Relaxed surfaces of La2O3 (P-3m1)

Miller indices refer to the conventional cell with roughly a = 3.9 Å, c = 6.2 Å. A slab's termination, or an adsorbate's site, needn't be the most stable one. Unless it was free, the lattice is the bulk crystal's, which may come from another functional.

A (01-11) slab (6 La and 9 O atoms), relaxed in RPBE:
15
Lattice="3.9642 0 0 -1.9821 7.1639 0 0 0 23.5446" pbc="T T F"
O 1.982 4.012 7.911
La 0 5.092 8.531
O 0 0.193 8.962
La 1.982 1.905 9.1
O 0 3.054 9.76
O 0 5.713 10.791
La 1.982 6.877 11.443
O 1.982 1.645 11.772
La 0 3.578 12.101
O 1.982 4.742 12.754
O 0 0.236 13.784
La 1.982 1.386 14.445
O 0 3.098 14.583
La 1.982 5.362 15.013
O 0 6.443 15.634

A (01-11) slab with H added as an adsorbate (1 H, 12 La and 18 O atoms, net moment 0.9 μB), relaxed in RPBE with the first 18 atoms held:
31
Lattice="1.9821 7.1639 0 -7.9285 0 0 0 0 23.5446" pbc="T T F"
O -5.946 4.012 6.661
O -1.982 4.012 6.661
La -3.964 5.092 7.281
La 0 5.092 7.281
O -3.964 0.193 7.712
O 0 0.193 7.712
La -5.946 1.905 7.85
La -1.982 1.905 7.85
O -3.964 3.054 8.51
O 0 3.054 8.51
O -3.964 5.713 9.541
O 0 5.713 9.541
La -5.946 6.877 10.193
La -1.982 6.877 10.193
O -5.946 1.645 10.522
O -1.982 1.645 10.522
La -3.964 3.578 10.851
La 0 3.578 10.851
O -5.949 4.805 11.403
O -1.981 4.697 11.58
O -4.018 0.188 12.644
O 0.064 0.23 12.641
La -5.925 1.44 13.226
La -1.982 1.179 13.262
O -4.334 3.238 13.261
O 0.263 3.342 13.3
La -5.972 5.129 13.696
La -1.843 5.144 13.838
O 0.006 6.31 14.367
O -3.904 6.375 14.783
H -3.93 6.474 15.749

A (01-11) slab (12 La and 18 O atoms), relaxed in RPBE with the first 18 atoms held:
30
Lattice="1.9821 7.1639 0 -7.9285 0 0 0 0 23.5446" pbc="T T F"
O -5.946 4.012 6.661
O -1.982 4.012 6.661
La -3.964 5.092 7.281
La 0 5.092 7.281
O -3.964 0.193 7.712
O 0 0.193 7.712
La -5.946 1.905 7.85
La -1.982 1.905 7.85
O -3.964 3.054 8.51
O 0 3.054 8.51
O -3.964 5.713 9.541
O 0 5.713 9.541
La -5.946 6.877 10.193
La -1.982 6.877 10.193
O -5.946 1.645 10.522
O -1.982 1.645 10.522
La -3.964 3.578 10.851
La 0 3.578 10.851
O -5.945 4.744 11.503
O -1.98 4.737 11.509
O -3.966 0.234 12.534
O -0.01 0.237 12.535
La -5.954 1.393 13.195
La -1.99 1.384 13.198
O -3.957 3.087 13.334
O 0.042 3.096 13.336
La -5.957 5.362 13.763
La -1.991 5.368 13.768
O -3.969 6.436 14.384
O -0.006 6.448 14.389
